Computed properties of RbZn2I5 (C2)

RbZn2I5 was built from CsBe2I5 (C2; itself a constructed crystal) by replacing Be by Zn, then replacing Cs by Rb.

We optimised the atoms and lattice with plane-wave HSE06 in our DFT code, keeping the symmetry. We then ran the hybrid HISS+SOC (our DFT code) on the result. For comparison we relaxed it with r2SCAN (our DFT code) and the machine-learned potential SevenNet-l3i5.

Computing times, on virtual CPUs of a shared AMD EPYC server
Method | k-points | One run
HSE06 (our DFT code) | 5×5×3 | 68 s on 4 CPUs
r2SCAN (our DFT code) | 5×5×3 | 79 s on 1 CPU
SCAN (VASP) | 5×5×3 | not given
TASK (GPAW) | 5×5×3 | not given
HISS+SOC (our DFT code) | 3×3×2 | 3.8 min on 4 CPUs
SevenNet-l3i5 | n/a | under 1 s on 1 CPU
One run is the wall time to compute the 8-atom cell from scratch, at fixed geometry with those k-points, plus any analysis of its bands, orbitals and charges, which differs between methods. Semilocal runs correct the energies, forces and stresses of HISS+SOC (our DFT code) for a coarse k-mesh, and a single run's time leaves them out.

The formation energy's elemental references include the I2 molecule. HISS is a doubly range-separated hybrid on PBE, with exact exchange only at middle range.

The crystal is monoclinic (C2). Its primitive cell in extended XYZ format, in Å:
8
Lattice="6.5313 -3.142 0.2519 6.5313 3.142 0.2519 -1.1386 0 8.5966" pbc="T T T"
Zn 7.917 1.091 5.426
Zn 4.007 1.091 3.674
I 5.962 2.685 4.55
I 7.396 0.017 7.694
I 4.528 0.017 1.406
I 8.523 -0.393 3.353
I 3.401 -0.393 5.747
Rb 6.531 3.1 0.252

Rb has 4 I at 3.85 to 3.95 Å; Zn has 4 I at 2.56 to 2.67 Å.

Property | HSE06 | r2SCAN | HISS+SOC | SevenNet-l3i5
Band gap (eV) | 4.06 | 3.60 | 4.15 | n/a
Formation energy (eV/atom) | −1.048 | −1.106 | n/a | −0.953
Volume per atom (Å³) | 44.33 | 42.08 | n/a | 44.95
Bulk modulus (GPa) | n/a | n/a | n/a | 7
Harmonic-mean electron mass (m_e) | 0.356 | 0.377 | 0.351 | n/a
Harmonic-mean hole mass (m_e) | 1.06 | 1.07 | 0.87 | n/a

In HSE06 the gap is direct. TASK in the program GPAW disagrees on the harmonic-mean electron mass, giving 0.851 m_e.

At 0 K, PBEsol in our DFT code finds a vibration that is very soft or unstable.